Relaxed structures from a DFT study of Mg substituting for Si at the (011) twin boundary in C54 TiSi2

They can include metastable forms and reference structures, such as a clean host or a free molecule. Learned potentials proposed many of the starting structures, and made any amorphous part.

A periodic cell (MgSi63Ti32), relaxed in r2SCAN:
96
Lattice="9.5577 0 0 4.7789 8.228 8.5215 4.7789 -8.228 8.5215" pbc="T T T"
Si 3.573 -0.718 2.138
Si 8.353 -0.71 2.115
Si 5.965 0.722 2.127
Si 10.74 0.728 2.125
Ti 3.577 2.061 2.136
Si 4.785 -2.785 4.244
Si 9.518 -2.75 4.193
Si 7.158 -1.334 4.237
Si 11.908 -1.409 4.291
Ti 4.771 -0.003 4.262
Ti 9.548 0.006 4.255
Si 7.166 1.341 4.258
Si 11.938 1.327 4.258
Si 4.773 2.775 4.268
Si 9.549 2.778 4.256
Ti 7.17 4.118 4.272
Ti 11.94 4.112 4.269
Ti 5.972 -6.164 6.387
Si 8.397 -4.814 6.414
Si 13.107 -4.814 6.362
Si 5.972 -3.393 6.389
Mg 10.75 -3.421 6.389
Ti 3.641 -2.021 6.397
Ti 8.303 -2.022 6.377
Si 5.974 -0.714 6.388
Si 10.751 -0.669 6.389
Si 8.364 0.733 6.39
Si 13.137 0.732 6.389
Ti 5.972 2.056 6.388
Ti 10.751 2.059 6.388
Si 8.364 3.393 6.388
Si 13.14 3.393 6.389
Si 5.972 4.831 6.389
Si 10.751 4.831 6.39
Ti 3.583 6.165 6.389
Ti 8.36 6.165 6.387
Ti 11.937 -8.215 8.51
Si 9.543 -6.905 8.533
Si 14.327 -6.892 8.512
Si 7.159 -5.456 8.523
Si 11.905 -5.403 8.489
Ti 14.333 -4.121 8.523
Si 7.161 -2.785 8.533
Si 9.591 -1.409 8.487
Si 14.343 -1.334 8.541
Ti 7.174 -0.003 8.519
Ti 11.954 0.007 8.525
Si 4.781 1.342 8.519
Si 9.565 1.328 8.518
Si 7.169 2.776 8.511
Si 11.951 2.779 8.522
Ti 4.774 4.119 8.508
Ti 9.563 4.112 8.511
Si 7.169 5.445 8.507
Si 11.941 5.454 8.51
Si 9.546 6.891 8.517
Si 14.327 6.9 8.511
Ti 7.157 8.221 8.524
Ti 9.51 -4.141 8.621
Si 11.987 -2.749 8.585
Ti 13.129 -6.163 10.636
Si 8.374 -0.717 10.639
Ti 8.366 2.061 10.639
Si 5.967 3.399 10.619
Si 10.758 3.394 10.643
Si 8.375 4.845 10.618
Si 13.137 4.837 10.639
Ti 5.974 6.18 10.622
Ti 10.749 6.174 10.634
Si 10.758 -4.829 10.68
Si 15.526 -4.835 10.656
Si 8.347 -3.382 10.683
Si 13.142 -3.391 10.662
Ti 15.531 -2.053 10.663
Ti 10.748 -2.049 10.675
Si 13.151 -0.711 10.662
Si 5.978 0.723 10.652
Si 10.76 0.727 10.653
Ti 13.151 2.065 10.661
Ti 7.213 4.087 12.681
Si 9.556 -2.783 12.792
Si 14.341 -2.774 12.788
Si 7.176 -1.337 12.783
Si 11.952 -1.329 12.788
Ti 9.566 -0.007 12.777
Ti 14.344 0.013 12.791
Si 7.182 1.323 12.765
Si 11.955 1.336 12.786
Si 9.562 2.771 12.776
Si 14.374 2.826 12.811
Ti 11.948 4.107 12.779
Si 15.531 -0.756 14.91
Si 10.752 -0.719 14.91
Si 8.367 0.717 14.903
Si 13.132 0.717 14.919
Ti 15.53 1.956 14.909

A periodic cell (MgSi127Ti64), relaxed in r2SCAN with the first 40 atoms held:
192
Lattice="9.5577 5.9227 0 -9.5577 5.9227 0 0 0 23.9105" pbc="T T T"
Ti -0.637 1.711 0
Ti -4.143 4.672 0
Ti 0.637 4.673 0
Ti 5.416 4.672 0
Ti -5.416 7.634 0
Ti -0.637 7.634 0
Ti 4.142 7.634 0
Ti 0.637 10.595 0
Si -3 2.649 1.154
Si 1.779 2.649 1.154
Si -6.558 5.611 1.154
Si -1.779 5.611 1.154
Si 3 5.611 1.154
Si 7.779 5.611 1.154
Si -3 8.572 1.154
Si 1.779 8.572 1.154
Si 0.604 0.649 1.992
Si -5.383 3.61 1.992
Si -0.604 3.61 1.992
Si 4.175 3.611 1.992
Si -4.175 6.572 1.992
Si 0.604 6.572 1.992
Si 5.383 6.572 1.992
Si -0.604 9.533 1.992
Si 0.604 0.649 21.918
Si -5.383 3.61 21.918
Si -0.604 3.61 21.918
Si 4.175 3.611 21.918
Si -4.175 6.572 21.918
Si 0.604 6.572 21.918
Si 5.383 6.572 21.918
Si -0.604 9.533 21.918
Si -3 2.649 22.756
Si 1.779 2.649 22.756
Si -6.558 5.611 22.756
Si -1.779 5.611 22.756
Si 3 5.611 22.756
Si 7.779 5.611 22.756
Si -3 8.572 22.756
Si 1.779 8.572 22.756
Ti -1.776 1.574 3.021
Ti -3.001 4.536 3.023
Ti 1.776 4.537 3.023
Ti 6.558 4.534 3.027
Ti -6.557 7.497 3.024
Ti -1.78 7.498 3.028
Ti 3 7.498 3.024
Ti 1.779 10.456 3.024
Si 0.59 2.509 3.971
Si -5.368 5.467 3.973
Si -0.592 5.471 3.975
Si 4.186 5.471 3.97
Si -4.188 8.426 3.978
Si 0.587 8.428 3.98
Si 5.37 8.431 3.971
Si -0.592 11.384 3.974
Si -1.789 3.52 5.013
Si 2.99 3.521 5.01
Si -7.773 6.478 5.014
Si -2.99 6.483 5.023
Si 1.788 6.482 5.018
Si 6.568 6.487 5.01
Si -1.796 9.431 5.03
Si 2.991 9.442 5.017
Ti -0.594 1.484 5.962
Ti -4.182 4.439 5.97
Ti 0.595 4.443 5.966
Ti 5.378 4.449 5.954
Ti -5.381 7.396 5.967
Ti -0.595 7.402 5.987
Ti 4.181 7.404 5.965
Ti 0.6 10.36 5.97
Si -2.987 2.402 6.921
Si 1.784 2.411 6.913
Si -6.57 5.353 6.921
Si -1.784 5.359 6.927
Si 2.993 5.361 6.931
Si 7.779 5.37 6.904
Si 1.796 8.32 6.935
Si -3.023 8.347 7.011
Si 4.164 3.434 7.931
Si -4.192 6.325 7.933
Si 0.586 0.453 7.967
Si -5.368 3.409 7.97
Si -0.582 3.409 7.968
Si 0.608 6.369 7.981
Si 5.363 6.387 7.951
Si -0.581 9.347 7.976
Ti -1.776 1.378 8.916
Ti -2.989 4.323 8.916
Ti 1.781 4.333 8.939
Ti 6.599 4.427 8.889
Ti -6.62 7.282 8.891
Ti -1.72 7.27 8.92
Ti 3.01 7.296 8.932
Ti 1.788 10.271 8.93
Mg -4.178 8.189 9.937
Si 0.609 2.292 9.97
Si -0.579 5.239 9.972
Si 4.212 5.216 9.951
Si -5.337 5.329 9.983
Si 0.611 8.225 9.965
Si 5.38 8.229 9.962
Si -0.601 11.187 9.962
Si 3.044 3.228 10.815
Si -1.776 3.255 10.81
Si -2.893 6.117 10.834
Si -7.784 6.215 10.82
Si 1.792 6.222 10.811
Si 6.566 6.254 10.814
Si -1.815 9.193 10.788
Si 3.021 9.205 10.8
Ti -0.634 1.237 11.97
Ti -4.144 4.184 11.977
Ti 0.645 4.189 11.965
Ti 5.424 4.268 12.018
Ti -0.62 7.161 11.966
Ti 4.146 7.157 11.963
Ti 0.624 10.111 11.961
Ti -5.49 7.094 12.072
Si -1.781 3.261 13.122
Si 2.998 3.274 13.135
Si -7.805 6.211 13.131
Si -3.019 6.213 13.126
Si 1.778 6.222 13.12
Si 6.569 6.248 13.127
Si -1.783 9.183 13.107
Si 2.985 9.178 13.113
Si -4.171 8.237 13.945
Si 0.598 2.301 13.968
Si -5.385 5.229 13.99
Si -0.603 5.259 13.958
Si 4.163 5.277 13.973
Si 0.598 8.22 13.963
Si 5.372 8.225 13.97
Si -0.613 11.178 13.959
Ti -1.779 1.382 14.999
Ti -3.002 4.331 15.003
Ti 1.773 4.339 15.002
Ti 6.555 4.339 14.99
Ti -6.557 7.296 14.985
Ti -1.782 7.299 14.984
Ti 2.994 7.301 14.998
Ti 1.773 10.251 14.999
Si 0.585 0.44 15.941
Si -0.593 3.409 15.946
Si 4.189 3.4 15.948
Si -4.186 6.364 15.95
Si 0.584 6.369 15.945
Si 5.367 6.369 15.949
Si -0.593 9.327 15.944
Si -5.371 3.401 15.954
Si -2.994 2.395 16.991
Si 1.788 2.391 16.984
Si -6.568 5.353 16.989
Si -1.789 5.355 16.989
Si 2.991 5.354 16.99
Si 7.767 5.353 16.989
Si -2.991 8.318 16.984
Si 1.784 8.316 16.991
Ti -0.597 1.471 17.942
Ti -4.184 4.438 17.942
Ti 0.596 4.437 17.939
Ti 5.374 4.437 17.94
Ti -5.375 7.393 17.943
Ti -0.598 7.394 17.944
Ti 4.181 7.392 17.946
Ti 0.594 10.36 17.939
Si -1.787 3.515 18.895
Si 2.992 3.514 18.894
Si -7.77 6.479 18.891
Si -2.991 6.479 18.893
Si 1.786 6.477 18.894
Si 6.566 6.478 18.893
Si -1.789 9.438 18.893
Si 2.991 9.437 18.895
Si 0.59 2.503 19.936
Si -5.37 5.465 19.936
Si -0.59 5.464 19.936
Si 4.189 5.464 19.936
Si -4.189 8.427 19.936
Si 0.59 8.428 19.935
Si 5.369 8.426 19.937
Si -0.59 11.387 19.936
Ti -1.778 1.573 20.885
Ti -3.001 4.532 20.887
Ti 1.778 4.532 20.887
Ti 6.557 4.532 20.887
Ti -6.557 7.496 20.885
Ti -1.778 7.496 20.885
Ti 3.001 7.496 20.885
Ti 1.778 10.455 20.888

A periodic cell (MgSi127Ti64), relaxed in r2SCAN with the first 40 atoms held:
192
Lattice="9.5577 5.9227 0 -9.5577 5.9227 0 0 0 23.9105" pbc="T T T"
Ti -0.637 1.711 0
Ti -4.143 4.672 0
Ti 0.637 4.673 0
Ti 5.416 4.672 0
Ti -5.416 7.634 0
Ti -0.637 7.634 0
Ti 4.142 7.634 0
Ti 0.637 10.595 0
Si -3 2.649 1.154
Si 1.779 2.649 1.154
Si -6.558 5.611 1.154
Si -1.779 5.611 1.154
Si 3 5.611 1.154
Si 7.779 5.611 1.154
Si -3 8.572 1.154
Si 1.779 8.572 1.154
Si 0.604 0.649 1.992
Si -5.383 3.61 1.992
Si -0.604 3.61 1.992
Si 4.175 3.611 1.992
Si -4.175 6.572 1.992
Si 0.604 6.572 1.992
Si 5.383 6.572 1.992
Si -0.604 9.533 1.992
Si 0.604 0.649 21.918
Si -5.383 3.61 21.918
Si -0.604 3.61 21.918
Si 4.175 3.611 21.918
Si -4.175 6.572 21.918
Si 0.604 6.572 21.918
Si 5.383 6.572 21.918
Si -0.604 9.533 21.918
Si -3 2.649 22.756
Si 1.779 2.649 22.756
Si -6.558 5.611 22.756
Si -1.779 5.611 22.756
Si 3 5.611 22.756
Si 7.779 5.611 22.756
Si -3 8.572 22.756
Si 1.779 8.572 22.756
Ti -1.778 1.572 3.02
Ti -3.004 4.534 3.018
Ti 1.777 4.536 3.025
Ti 6.557 4.536 3.024
Ti -6.559 7.497 3.027
Ti -1.781 7.497 3.023
Ti 2.997 7.498 3.027
Ti 1.774 10.455 3.023
Si 0.59 2.504 3.971
Si -5.373 5.464 3.967
Si -0.595 5.467 3.972
Si 4.186 5.469 3.971
Si -4.191 8.432 3.976
Si 0.58 8.43 3.982
Si 5.366 8.433 3.971
Si -0.589 11.39 3.977
Si -1.792 3.515 5.004
Si 2.987 3.519 5.02
Si -7.778 6.474 5.02
Si -3 6.474 5.009
Si 1.78 6.483 5.021
Si 6.564 6.487 5.01
Si -1.791 9.445 5.021
Si 2.979 9.446 5.021
Ti -0.594 1.485 5.963
Ti -4.192 4.439 5.963
Ti 0.594 4.436 5.966
Ti 5.371 4.452 5.974
Ti -5.387 7.393 5.961
Ti -0.607 7.4 5.984
Ti 4.172 7.413 5.963
Ti 0.582 10.36 5.993
Si -2.993 2.412 6.913
Si 1.788 2.398 6.924
Si -1.796 5.33 6.893
Si -6.574 5.356 6.931
Si 2.984 5.37 6.923
Si 7.772 5.388 6.913
Si -3.01 8.317 6.898
Si 1.782 8.322 6.929
Si 0.585 0.452 7.969
Si -5.367 3.415 7.978
Si -0.584 3.416 7.964
Si 4.172 3.414 7.957
Si -4.206 6.37 7.963
Si 0.6 6.366 7.967
Si 5.356 6.411 7.956
Si -0.642 9.348 8.046
Ti 6.499 4.391 8.824
Ti -1.784 7.209 8.815
Ti -1.789 1.413 8.91
Ti 1.782 4.336 8.918
Ti -2.997 4.355 8.927
Ti -6.554 7.312 8.928
Ti 2.985 7.314 8.931
Ti 1.778 10.256 8.926
Si 4.174 5.274 9.939
Si -4.164 8.253 9.935
Si -0.563 11.263 9.918
Si 0.604 2.312 9.964
Si -5.375 5.267 9.961
Si -0.587 5.25 9.963
Si 0.579 8.187 9.978
Si 5.398 8.213 9.97
Mg -1.796 9.149 10.743
Si -1.776 3.27 10.808
Si 3.005 3.28 10.805
Si 6.622 6.145 10.786
Si -7.772 6.231 10.798
Si 1.791 6.21 10.81
Si -2.956 6.279 10.805
Si 3.009 9.194 10.807
Ti -0.632 1.237 11.961
Ti -4.129 4.215 11.954
Ti 0.637 4.198 11.967
Ti 5.354 4.232 11.988
Ti -0.596 7.087 12.037
Ti 4.15 7.147 11.962
Ti -5.401 7.17 11.954
Ti 0.67 10.132 11.983
Si -1.778 3.261 13.116
Si 3 3.267 13.118
Si -7.77 6.232 13.115
Si -2.988 6.245 13.121
Si 1.795 6.215 13.126
Si 6.569 6.217 13.105
Si 3.019 9.188 13.117
Si -1.723 9.138 13.203
Si 0.603 2.299 13.963
Si -0.593 5.24 13.983
Si -5.372 5.267 13.953
Si 4.169 5.267 13.974
Si -4.165 8.228 13.961
Si 0.623 8.211 13.988
Si 5.395 8.223 13.951
Si -0.602 11.189 13.958
Ti -1.777 1.377 14.99
Ti -2.992 4.337 14.995
Ti 1.786 4.326 15.006
Ti 6.561 4.34 14.997
Ti -6.554 7.3 14.992
Ti -1.766 7.274 15.028
Ti 3.01 7.306 14.998
Ti 1.791 10.261 14.992
Si 0.592 0.441 15.943
Si -5.356 3.409 15.944
Si -4.187 6.365 15.949
Si 5.376 6.376 15.944
Si -0.585 3.397 15.954
Si 4.193 3.397 15.951
Si 0.607 6.359 15.956
Si -0.581 9.323 15.952
Si -2.985 2.395 16.988
Si 1.792 2.39 16.991
Si -1.781 5.348 16.996
Si -6.563 5.352 16.99
Si 2.998 5.354 16.992
Si 7.777 5.354 16.987
Si -2.992 8.318 16.99
Si 1.796 8.32 16.991
Ti -0.591 1.468 17.944
Ti -4.178 4.437 17.942
Ti 0.602 4.433 17.945
Ti 5.379 4.439 17.94
Ti -5.372 7.393 17.946
Ti -0.592 7.393 17.945
Ti 4.188 7.396 17.942
Ti 0.601 10.36 17.943
Si -1.782 3.511 18.898
Si 2.995 3.513 18.896
Si -7.767 6.477 18.894
Si -2.989 6.477 18.895
Si 1.793 6.477 18.894
Si 6.572 6.478 18.893
Si -1.782 9.438 18.896
Si 2.996 9.438 18.896
Si 0.593 2.502 19.938
Si -5.366 5.466 19.937
Si -0.588 5.464 19.936
Si 4.192 5.466 19.935
Si -4.186 8.428 19.936
Si 0.594 8.426 19.936
Si 5.372 8.426 19.937
Si -0.588 11.388 19.936
Ti -1.776 1.573 20.887
Ti -2.999 4.532 20.888
Ti 1.78 4.532 20.887
Ti 6.559 4.532 20.887
Ti -6.555 7.496 20.886
Ti -1.776 7.496 20.886
Ti 3.003 7.496 20.887
Ti 1.78 10.455 20.888

A slab (MgSi127Ti64), relaxed in r2SCAN with the first 40 atoms held:
192
Lattice="9.5577 5.9227 0 -9.5577 5.9227 0 0 0 36.36" pbc="T T F"
Si 0.636 0.672 14.702
Si -5.349 3.63 14.705
Si -0.57 3.63 14.705
Si 4.209 3.63 14.705
Si -4.143 6.595 14.702
Si 0.636 6.595 14.702
Si 5.415 6.595 14.702
Si -0.57 9.553 14.705
Si -2.964 2.669 15.547
Si 1.815 2.669 15.547
Si -6.527 5.633 15.548
Si -1.748 5.633 15.548
Si 3.031 5.633 15.548
Si 7.81 5.633 15.548
Si -2.964 8.592 15.547
Si 1.815 8.592 15.547
Ti -0.604 1.732 16.701
Ti -4.108 4.691 16.7
Ti 0.671 4.692 16.7
Ti 5.45 4.691 16.7
Ti -5.383 7.656 16.701
Ti -0.604 7.655 16.701
Ti 4.175 7.655 16.701
Ti 0.671 10.614 16.7
Si -2.963 2.673 17.856
Si 1.816 2.673 17.856
Si -6.526 5.635 17.856
Si -1.747 5.635 17.856
Si 3.032 5.635 17.856
Si 7.811 5.635 17.856
Si -2.963 8.596 17.856
Si 1.816 8.596 17.856
Si 0.637 0.671 18.694
Si -5.348 3.632 18.695
Si -0.569 3.632 18.695
Si 4.21 3.632 18.695
Si -4.142 6.594 18.694
Si 0.637 6.594 18.694
Si 5.416 6.594 18.694
Si -0.569 9.555 18.695
Mg -4.201 8.053 6.276
Si -5.192 3.256 6.501
Si -0.448 9.077 6.464
Si 0.271 2.692 6.696
Si -5.46 5.561 6.737
Si 4.32 4.839 6.84
Si -0.563 11.332 6.825
Si -0.574 5.02 6.918
Ti 6.729 4.321 7.701
Ti 1.839 10.245 7.707
Ti -1.734 1.415 7.806
Ti 1.87 4.336 7.82
Ti -3.024 4.395 7.77
Ti -1.679 7.241 7.799
Ti 3.134 7.206 7.812
Ti -6.708 7.413 7.796
Si 0.657 0.42 8.747
Si 0.694 6.348 8.714
Si 5.464 6.311 8.706
Si -4.17 6.417 8.681
Si -5.358 3.391 8.837
Si -0.596 3.419 8.819
Si 4.221 3.403 8.768
Si -0.534 9.32 8.802
Si -2.977 2.443 9.714
Si -6.53 5.387 9.707
Si 7.837 5.362 9.741
Si -2.95 8.361 9.675
Si 1.831 8.355 9.669
Si 1.791 2.468 9.797
Si 3.058 5.341 9.807
Si -1.772 5.379 9.765
Ti -0.572 1.486 10.723
Ti 5.435 4.442 10.737
Ti -4.146 4.487 10.711
Ti -5.343 7.428 10.701
Ti -0.542 7.399 10.692
Ti 4.228 7.403 10.682
Ti 0.653 10.378 10.726
Ti 0.629 4.489 10.752
Si -1.767 3.527 11.688
Si 3.025 3.522 11.711
Si -7.731 6.492 11.676
Si -2.954 6.501 11.69
Si 1.841 6.508 11.678
Si 6.607 6.5 11.658
Si -1.752 9.434 11.677
Si 3.022 9.45 11.665
Si 0.625 2.519 12.723
Si -5.331 5.474 12.726
Si -0.564 5.487 12.73
Si 4.224 5.487 12.717
Si -4.156 8.44 12.718
Si 0.622 8.437 12.721
Si 5.397 8.442 12.71
Si -0.557 11.392 12.724
Ti -1.749 1.589 13.666
Ti -2.967 4.552 13.675
Ti 1.811 4.553 13.679
Ti 6.593 4.553 13.664
Ti -6.526 7.509 13.676
Ti -1.747 7.518 13.676
Ti 3.033 7.518 13.672
Ti 1.815 10.475 13.667
Ti -1.744 1.595 19.729
Ti -2.966 4.557 19.727
Ti 1.812 4.557 19.727
Ti 6.591 4.557 19.727
Ti -6.523 7.518 19.73
Ti -1.744 7.518 19.729
Ti 3.035 7.518 19.729
Ti 1.812 10.479 19.727
Si 0.624 2.529 20.683
Si -5.334 5.488 20.681
Si -0.555 5.489 20.682
Si 4.223 5.488 20.682
Si -4.155 8.452 20.684
Si 0.624 8.452 20.683
Si 5.403 8.452 20.683
Si -0.555 11.411 20.682
Si -1.756 3.541 21.724
Si 3.023 3.541 21.725
Si -7.737 6.497 21.721
Si -2.958 6.497 21.721
Si 1.821 6.497 21.721
Si 6.6 6.497 21.721
Si -1.756 9.464 21.724
Si 3.023 9.463 21.724
Ti -0.562 1.498 22.678
Ti -4.153 4.46 22.681
Ti 0.626 4.46 22.681
Ti 5.405 4.46 22.681
Ti -5.341 7.421 22.678
Ti -0.562 7.421 22.678
Ti 4.217 7.42 22.678
Ti 0.626 10.383 22.681
Si -2.954 2.422 23.634
Si 1.825 2.422 23.635
Si -6.538 5.382 23.639
Si -1.76 5.382 23.639
Si 3.019 5.382 23.639
Si 7.798 5.382 23.639
Si -2.954 8.345 23.635
Si 1.825 8.345 23.634
Si 0.633 0.457 24.667
Si -5.336 3.437 24.684
Si -0.557 3.437 24.684
Si 4.222 3.437 24.684
Si -4.145 6.38 24.667
Si 0.633 6.38 24.667
Si 5.412 6.38 24.668
Si -0.557 9.36 24.684
Ti -1.743 1.41 25.631
Ti -6.522 7.333 25.631
Ti -1.743 7.333 25.631
Ti 3.036 7.333 25.631
Ti -2.955 4.34 25.654
Ti 1.824 4.34 25.654
Ti 6.602 4.34 25.655
Ti 1.824 10.262 25.654
Si 0.665 2.295 26.633
Si -5.355 5.305 26.633
Si -0.576 5.305 26.632
Si 4.203 5.305 26.633
Si -4.114 8.217 26.633
Si 0.665 8.218 26.634
Si 5.444 8.217 26.633
Si -0.576 11.228 26.632
Si -7.723 6.259 27.54
Si -2.944 6.259 27.54
Si 1.835 6.259 27.54
Si 6.613 6.259 27.54
Si -1.722 3.276 27.624
Si 3.058 3.276 27.624
Si -1.722 9.198 27.625
Si 3.058 9.198 27.624
Ti -0.564 1.226 28.611
Ti -4.158 4.274 28.557
Ti 0.621 4.275 28.557
Ti 5.4 4.274 28.557
Ti -5.343 7.148 28.611
Ti -0.564 7.148 28.611
Ti 4.215 7.148 28.611
Ti 0.62 10.197 28.557
Si -3.042 2.277 29.452
Si 1.737 2.278 29.452
Si -3.042 8.2 29.452
Si 1.737 8.201 29.452
Si -7.384 5.94 29.86
Si -2.604 5.938 29.86
Si 2.173 5.94 29.86
Si 6.954 5.938 29.86

A slab (MgSi127Ti64), relaxed in r2SCAN with the first 40 atoms held:
192
Lattice="9.5577 5.9227 0 -9.5577 5.9227 0 0 0 36.36" pbc="T T F"
Si 0.636 0.672 14.702
Si -5.349 3.63 14.705
Si -0.57 3.63 14.705
Si 4.209 3.63 14.705
Si -4.143 6.595 14.702
Si 0.636 6.595 14.702
Si 5.415 6.595 14.702
Si -0.57 9.553 14.705
Si -2.964 2.669 15.547
Si 1.815 2.669 15.547
Si -6.527 5.633 15.548
Si -1.748 5.633 15.548
Si 3.031 5.633 15.548
Si 7.81 5.633 15.548
Si -2.964 8.592 15.547
Si 1.815 8.592 15.547
Ti -0.604 1.732 16.701
Ti -4.108 4.691 16.7
Ti 0.671 4.692 16.7
Ti 5.45 4.691 16.7
Ti -5.383 7.656 16.701
Ti -0.604 7.655 16.701
Ti 4.175 7.655 16.701
Ti 0.671 10.614 16.7
Si -2.963 2.673 17.856
Si 1.816 2.673 17.856
Si -6.526 5.635 17.856
Si -1.747 5.635 17.856
Si 3.032 5.635 17.856
Si 7.811 5.635 17.856
Si -2.963 8.596 17.856
Si 1.816 8.596 17.856
Si 0.637 0.671 18.694
Si -5.348 3.632 18.695
Si -0.569 3.632 18.695
Si 4.21 3.632 18.695
Si -4.142 6.594 18.694
Si 0.637 6.594 18.694
Si 5.416 6.594 18.694
Si -0.569 9.555 18.695
Mg -5.314 5.094 6.286
Si -0.196 3.147 6.533
Si -0.242 9.059 6.521
Si 5.187 8.387 6.739
Si 4.225 5.1 6.913
Si -0.625 5.412 6.869
Si -4.307 7.934 6.864
Si -0.693 11.317 6.901
Ti 6.607 4.244 7.695
Ti -1.827 1.484 7.762
Ti -2.808 4.212 7.758
Ti 1.789 4.368 7.798
Ti -6.574 7.259 7.793
Ti 3.038 7.31 7.766
Ti -1.824 7.356 7.756
Ti 1.707 10.276 7.821
Si 5.418 6.422 8.585
Si -5.343 3.447 8.698
Si 4.189 3.392 8.659
Si -4.103 6.304 8.683
Si 0.609 0.453 8.764
Si 0.648 6.375 8.759
Si -0.601 9.316 8.845
Si -0.531 3.386 8.864
Si 1.814 2.44 9.727
Si -6.518 5.37 9.707
Si -1.717 5.387 9.732
Si 3.046 5.392 9.741
Si 7.781 5.385 9.692
Si 1.821 8.36 9.722
Si -2.962 2.421 9.781
Si -2.981 8.322 9.756
Ti -0.582 1.475 10.739
Ti 5.399 4.444 10.705
Ti -4.144 4.466 10.71
Ti 0.654 4.48 10.742
Ti -5.346 7.403 10.698
Ti -0.564 7.411 10.737
Ti 4.22 7.421 10.686
Ti 0.63 10.395 10.719
Si -1.753 3.531 11.694
Si 3.025 3.524 11.678
Si -7.728 6.5 11.671
Si -2.95 6.489 11.685
Si 1.843 6.517 11.667
Si 6.586 6.489 11.667
Si 3.026 9.448 11.681
Si -1.771 9.454 11.679
Si 0.627 2.518 12.724
Si -5.331 5.478 12.721
Si -0.554 5.486 12.73
Si 4.224 5.485 12.709
Si -4.16 8.44 12.712
Si 0.628 8.445 12.726
Si 5.396 8.441 12.713
Si -0.56 11.398 12.725
Ti -1.749 1.591 13.667
Ti -2.966 4.554 13.676
Ti 1.816 4.552 13.673
Ti 6.588 4.553 13.67
Ti -6.525 7.515 13.669
Ti -1.745 7.518 13.671
Ti 3.033 7.514 13.675
Ti 1.816 10.478 13.669
Ti -1.744 1.595 19.73
Ti -2.966 4.557 19.727
Ti 1.813 4.557 19.727
Ti 6.591 4.557 19.728
Ti -6.523 7.518 19.729
Ti -1.744 7.518 19.729
Ti 3.034 7.518 19.73
Ti 1.813 10.479 19.727
Si 0.624 2.529 20.683
Si -5.334 5.488 20.681
Si -0.555 5.488 20.682
Si 4.223 5.488 20.681
Si -4.155 8.452 20.684
Si 0.624 8.452 20.683
Si 5.402 8.452 20.683
Si -0.555 11.41 20.682
Si -1.756 3.541 21.725
Si 3.023 3.541 21.724
Si -7.737 6.497 21.721
Si -2.958 6.497 21.721
Si 1.821 6.497 21.722
Si 6.6 6.497 21.721
Si -1.756 9.464 21.725
Si 3.023 9.464 21.725
Ti -0.562 1.498 22.678
Ti -4.153 4.46 22.681
Ti 0.626 4.46 22.681
Ti 5.405 4.46 22.681
Ti -5.341 7.421 22.679
Ti -0.562 7.421 22.678
Ti 4.217 7.421 22.678
Ti 0.626 10.383 22.681
Si -2.954 2.422 23.635
Si 1.825 2.422 23.635
Si -6.539 5.382 23.639
Si -1.76 5.382 23.639
Si 3.019 5.382 23.639
Si 7.798 5.382 23.639
Si -2.954 8.345 23.635
Si 1.825 8.345 23.634
Si 0.633 0.457 24.667
Si -5.336 3.437 24.684
Si -0.557 3.437 24.684
Si 4.222 3.437 24.684
Si -4.145 6.379 24.667
Si 0.633 6.379 24.667
Si 5.412 6.379 24.667
Si -0.557 9.36 24.684
Ti -1.743 1.41 25.631
Ti -6.522 7.332 25.631
Ti -1.743 7.332 25.631
Ti 3.036 7.332 25.63
Ti -2.955 4.339 25.655
Ti 1.823 4.34 25.654
Ti 6.602 4.339 25.655
Ti 1.823 10.262 25.654
Si 0.664 2.294 26.633
Si -5.355 5.305 26.633
Si -0.576 5.305 26.632
Si 4.203 5.305 26.633
Si -4.114 8.217 26.633
Si 0.664 8.217 26.633
Si 5.443 8.217 26.633
Si -0.577 11.227 26.633
Si -7.723 6.259 27.54
Si -2.944 6.259 27.54
Si 1.834 6.259 27.54
Si 6.613 6.259 27.54
Si -1.721 3.275 27.624
Si 3.057 3.275 27.624
Si -1.721 9.198 27.624
Si 3.057 9.198 27.624
Ti -0.564 1.225 28.611
Ti -4.158 4.274 28.557
Ti 0.62 4.274 28.557
Ti 5.399 4.274 28.557
Ti -5.343 7.148 28.611
Ti -0.564 7.148 28.611
Ti 4.215 7.148 28.611
Ti 0.621 10.197 28.557
Si -3.042 2.277 29.452
Si 1.737 2.277 29.452
Si -3.042 8.2 29.452
Si 1.737 8.2 29.452
Si -7.384 5.939 29.86
Si -2.605 5.939 29.86
Si 2.174 5.939 29.86
Si 6.952 5.939 29.86
